Relaxed structures: P-31m PbSb2O6(11-20) on Fd-3m Si(110)

2 cells of PbSb2O6(11-20) on 5 of Si(110), with [0001] along [001]; the film is strained by +4.3% and +1.5% in the plane and −2.5% along its normal. The learned potential PET-MAD placed the film on the substrate, for up to three pairs of terminations. DFT then relaxed up to 6 Å on each side of the interface, with the rest of the substrate held and the rest of the film rigid, and the same atoms of each slab alone.

The interface (10 H, 84 O, 14 Pb, 28 Sb and 120 Si atoms), relaxed in r2SCAN+rVV10:
256
Lattice="0 5.431 0 -19.2015 0 0 0 0 56" pbc="T T F"
H -19.193 2.223 7.348
H -15.353 2.223 7.348
H -11.513 2.223 7.348
H -7.673 2.223 7.348
H -3.832 2.223 7.348
H -17.27 4.58 7.348
H -13.43 4.58 7.348
H -9.589 4.58 7.348
H -5.749 4.58 7.348
H -1.909 4.58 7.348
Si -17.274 0.02 8.563
Si -13.434 0.02 8.563
Si -9.593 0.02 8.563
Si -5.753 0.02 8.563
Si -1.913 0.02 8.563
Si -19.193 1.355 8.565
Si -15.353 1.355 8.565
Si -11.513 1.355 8.565
Si -7.672 1.355 8.565
Si -3.832 1.355 8.565
Si -19.196 2.723 10.464
Si -15.355 2.723 10.464
Si -11.515 2.723 10.464
Si -7.675 2.723 10.464
Si -3.834 2.723 10.464
Si -17.275 4.077 10.463
Si -13.434 4.077 10.463
Si -9.594 4.077 10.463
Si -5.754 4.077 10.463
Si -1.913 4.077 10.463
Si -17.279 0.004 12.378
Si -13.439 0.004 12.378
Si -9.598 0.004 12.378
Si -5.758 0.004 12.378
Si -1.918 0.004 12.378
Si -19.198 1.359 12.376
Si -15.357 1.359 12.376
Si -11.517 1.359 12.376
Si -7.677 1.359 12.376
Si -3.836 1.359 12.376
Si -15.361 2.716 14.291
Si -11.521 2.716 14.291
Si -7.681 2.716 14.291
Si -3.84 2.716 14.291
Si 0 2.716 14.291
Si -17.281 4.073 14.291
Si -13.441 4.073 14.291
Si -9.601 4.073 14.291
Si -5.76 4.073 14.291
Si -1.92 4.073 14.291
Si -17.281 0 16.211
Si -13.441 0 16.211
Si -9.601 0 16.211
Si -5.76 0 16.211
Si -1.92 0 16.211
Si -15.361 1.358 16.211
Si -11.521 1.358 16.211
Si -7.681 1.358 16.211
Si -3.84 1.358 16.211
Si 0 1.358 16.211
Si -15.361 2.716 18.131
Si -11.521 2.716 18.131
Si -7.681 2.716 18.131
Si -3.84 2.716 18.131
Si 0 2.716 18.131
Si -17.281 4.073 18.131
Si -13.441 4.073 18.131
Si -9.601 4.073 18.131
Si -5.76 4.073 18.131
Si -1.92 4.073 18.131
Si -17.281 0 20.052
Si -13.441 0 20.052
Si -9.601 0 20.052
Si -5.76 0 20.052
Si -1.92 0 20.052
Si -15.361 1.358 20.052
Si -11.521 1.358 20.052
Si -7.681 1.358 20.052
Si -3.84 1.358 20.052
Si 0 1.358 20.052
Si -15.361 2.716 21.972
Si -11.521 2.716 21.972
Si -7.681 2.716 21.972
Si -3.84 2.716 21.972
Si 0 2.716 21.972
Si -17.281 4.073 21.972
Si -13.441 4.073 21.972
Si -9.601 4.073 21.972
Si -5.76 4.073 21.972
Si -1.92 4.073 21.972
Si -17.281 0 23.892
Si -13.441 0 23.892
Si -9.601 0 23.892
Si -5.76 0 23.892
Si -1.92 0 23.892
Si -15.361 1.358 23.892
Si -11.521 1.358 23.892
Si -7.681 1.358 23.892
Si -3.84 1.358 23.892
Si 0 1.358 23.892
Si -19.184 2.731 25.787
Si -15.367 2.732 25.795
Si -7.697 2.717 25.838
Si -3.815 2.735 25.767
Si -13.408 4.041 25.82
Si -5.74 4.04 25.782
Si -17.278 4.085 25.796
Si -1.909 4.063 25.776
Si -11.489 2.661 25.904
Si -9.62 4.108 25.877
Si -5.642 0.035 27.634
Si -1.909 0.04 27.647
Si -13.464 0.043 27.69
Si -19.195 1.348 27.668
Si -7.612 1.266 27.703
Si -15.393 1.352 27.681
Si -3.775 1.448 27.704
Si -17.302 5.393 27.729
Si -11.525 1.359 27.939
Si -9.546 5.332 27.926
Si -1.803 4.122 29.54
Si -5.573 4.156 29.548
Si -7.292 2.535 29.628
Si -0.018 2.636 29.61
Si -15.553 2.702 29.579
Si -13.762 4.22 29.626
Si -3.697 2.782 29.689
Si -17.392 4.106 29.676
Si -9.133 4.073 29.932
Si -12.028 2.683 29.968
O -10.55 3.229 30.451
O -6.711 1.641 30.918
O -3.613 1.741 30.998
O -0.231 1.718 30.983
O -15.588 1.78 30.966
O -12.661 1.823 31.25
Sb -5.081 0.387 31.663
Sb -1.589 0.316 31.753
Sb -14.284 0.43 31.77
Sb -10.994 0.292 31.886
Pb -17.477 3.211 32.373
O -3.365 4.96 32.441
Pb -8.058 3.187 32.519
O -12.676 4.969 32.694
O -0.275 4.631 32.811
O -15.652 4.716 32.802
O -6.266 4.644 32.895
O -9.872 4.546 33.121
O -1.371 1.382 33.447
O -5.215 1.474 33.353
O -14.617 1.468 33.482
O -10.68 1.507 33.474
O -17.59 1.35 33.93
O -7.964 1.414 34.095
Pb -12.734 3.077 34.394
Pb -3.216 3.08 34.361
Sb -19.191 0.275 34.472
Sb -15.955 0.314 34.472
Sb -6.37 0.319 34.523
Sb -9.539 0.32 34.612
O -17.572 4.551 35.013
O -7.944 4.608 35.172
O -14.595 4.625 35.45
O -4.975 4.641 35.442
O -10.951 4.636 35.509
O -1.374 4.605 35.451
O -15.753 1.38 36.135
O -6.084 1.42 36.138
O -0.231 1.369 36.115
O -9.829 1.424 36.207
O -12.789 1.394 36.487
O -3.188 1.394 36.487
Sb -14.357 0.289 37.108
Sb -11.216 0.289 37.108
Sb -4.756 0.289 37.108
Sb -1.615 0.289 37.108
Pb -17.589 3.006 37.111
Pb -7.989 3.006 37.111
O -12.786 4.619 37.732
O -3.185 4.619 37.732
O -15.749 4.613 38.07
O -9.821 4.614 38.071
O -6.148 4.613 38.07
O -0.22 4.614 38.071
O -14.628 1.397 38.733
O -10.952 1.392 38.736
O -5.027 1.397 38.733
O -1.351 1.392 38.736
O -17.589 1.394 39.078
O -7.988 1.394 39.078
Sb -19.157 0.289 39.699
Sb -16.017 0.289 39.698
Sb -9.557 0.289 39.699
Sb -6.416 0.289 39.698
Pb -12.789 3.006 39.702
Pb -3.188 3.006 39.702
O -17.586 4.619 40.323
O -7.986 4.619 40.323
O -14.621 4.614 40.662
O -10.949 4.613 40.661
O -5.02 4.614 40.662
O -1.348 4.613 40.661
O -15.752 1.392 41.327
O -9.828 1.397 41.324
O -6.152 1.392 41.327
O -0.227 1.397 41.324
O -12.789 1.394 41.669
O -3.188 1.394 41.669
Sb -14.357 0.289 42.289
Sb -11.216 0.289 42.289
Sb -4.756 0.289 42.289
Sb -1.615 0.289 42.289
Pb -17.589 3.006 42.293
Pb -7.989 3.006 42.293
O -12.786 4.619 42.914
O -3.185 4.619 42.914
O -15.749 4.613 43.252
O -9.821 4.614 43.252
O -6.148 4.613 43.252
O -0.22 4.614 43.252
O -14.628 1.389 43.917
O -10.947 1.387 43.918
O -5.028 1.389 43.917
O -1.346 1.387 43.918
O -17.588 1.356 44.297
O -7.987 1.356 44.297
Sb -19.177 0.282 44.907
Sb -15.998 0.283 44.905
Sb -9.576 0.282 44.907
Sb -6.397 0.283 44.905
Pb -12.789 2.916 44.94
Pb -3.188 2.916 44.94
O -17.588 4.634 45.635
O -7.987 4.634 45.635
O -14.639 4.448 45.725
O -5.039 4.448 45.725
O -10.937 4.45 45.726
O -1.336 4.45 45.726
O -15.573 1.275 46.559
O -10.003 1.277 46.559
O -5.972 1.275 46.559
O -0.402 1.277 46.559
O -12.787 1.19 47.229
O -3.186 1.19 47.229
Sb -14.343 5.348 47.442
Sb -11.231 5.349 47.443
Sb -4.742 5.348 47.442
Sb -1.63 5.349 47.443
Pb -17.584 3.567 47.789
Pb -7.983 3.567 47.789
O -12.787 4.185 47.901
O -3.186 4.185 47.901
O -15.682 4.697 48.583
O -9.892 4.688 48.579
O -6.081 4.697 48.583
O -0.291 4.688 48.579

The strained slab of P-31m PbSb2O6(11-20) alone (84 O, 14 Pb and 28 Sb atoms), relaxed in r2SCAN+rVV10:
126
Lattice="0 5.431 0 -19.2015 0 0 0 0 32" pbc="T T F"
O -15.603 1.343 7.161
O -9.832 1.345 7.16
O -6.003 1.343 7.159
O -0.231 1.343 7.161
O -12.717 1.868 7.907
O -3.118 1.867 7.906
Pb -17.518 2.436 7.946
Pb -7.917 2.437 7.944
Sb -14.27 0.681 8.293
Sb -11.165 0.682 8.293
Sb -4.67 0.681 8.291
Sb -1.565 0.682 8.293
O -12.717 4.839 8.47
O -3.118 4.838 8.469
O -15.486 4.736 9.142
O -9.95 4.736 9.143
O -5.886 4.736 9.142
O -0.348 4.737 9.142
O -14.583 1.556 10.015
O -10.853 1.556 10.015
O -4.983 1.555 10.013
O -1.252 1.556 10.015
O -17.519 1.339 10.069
O -7.919 1.337 10.066
Pb -12.72 3.101 10.747
Pb -3.119 3.101 10.747
Sb -19.1 0.267 10.802
Sb -15.938 0.266 10.802
Sb -9.5 0.267 10.803
Sb -6.337 0.267 10.802
O -17.519 4.596 11.373
O -7.919 4.596 11.371
O -14.545 4.616 11.775
O -10.893 4.615 11.775
O -4.944 4.616 11.775
O -1.292 4.615 11.776
O -15.751 1.338 12.466
O -9.688 1.341 12.467
O -6.15 1.338 12.466
O -0.087 1.34 12.467
O -12.721 1.394 12.781
O -3.12 1.394 12.781
Sb -14.289 0.289 13.402
Sb -11.148 0.289 13.402
Sb -4.689 0.289 13.402
Sb -1.548 0.289 13.402
Pb -17.521 3.006 13.406
Pb -7.921 3.006 13.406
O -12.718 4.619 14.027
O -3.117 4.619 14.027
O -15.682 4.613 14.364
O -9.753 4.614 14.365
O -6.081 4.613 14.364
O -0.152 4.614 14.365
O -14.56 1.397 15.028
O -10.884 1.392 15.03
O -4.959 1.397 15.028
O -1.284 1.392 15.03
O -17.521 1.394 15.372
O -7.92 1.394 15.372
Sb -19.09 0.289 15.993
Sb -15.949 0.289 15.993
Sb -9.489 0.289 15.993
Sb -6.348 0.289 15.993
Pb -12.721 3.006 15.997
Pb -3.12 3.006 15.997
O -17.518 4.619 16.617
O -7.918 4.619 16.617
O -14.553 4.614 16.956
O -10.881 4.613 16.955
O -4.953 4.614 16.956
O -1.28 4.613 16.955
O -15.685 1.392 17.621
O -9.76 1.397 17.618
O -6.084 1.392 17.621
O -0.159 1.397 17.618
O -12.721 1.394 17.963
O -3.12 1.394 17.963
Sb -14.289 0.289 18.584
Sb -11.148 0.289 18.584
Sb -4.689 0.289 18.584
Sb -1.548 0.289 18.584
Pb -17.521 3.006 18.587
Pb -7.921 3.006 18.587
O -12.718 4.619 19.208
O -3.117 4.619 19.208
O -15.682 4.613 19.546
O -9.753 4.614 19.547
O -6.081 4.613 19.546
O -0.152 4.614 19.547
O -14.561 1.389 20.212
O -10.879 1.387 20.212
O -4.96 1.389 20.212
O -1.278 1.387 20.212
O -17.52 1.356 20.592
O -7.92 1.356 20.592
Sb -19.11 0.282 21.201
Sb -15.93 0.283 21.199
Sb -9.509 0.282 21.201
Sb -6.329 0.283 21.199
Pb -12.721 2.916 21.234
Pb -3.12 2.916 21.234
O -17.52 4.634 21.929
O -7.919 4.634 21.929
O -14.572 4.448 22.02
O -4.971 4.448 22.02
O -10.869 4.45 22.021
O -1.268 4.45 22.021
O -15.505 1.275 22.853
O -9.935 1.277 22.853
O -5.904 1.275 22.853
O -0.335 1.277 22.853
O -12.719 1.19 23.524
O -3.118 1.19 23.524
Sb -14.275 5.348 23.736
Sb -11.163 5.349 23.738
Sb -4.675 5.348 23.736
Sb -1.562 5.349 23.738
Pb -17.516 3.567 24.083
Pb -7.916 3.567 24.083
O -12.72 4.185 24.196
O -3.119 4.185 24.196
O -15.614 4.697 24.877
O -9.824 4.688 24.873
O -6.013 4.697 24.877
O -0.223 4.688 24.873
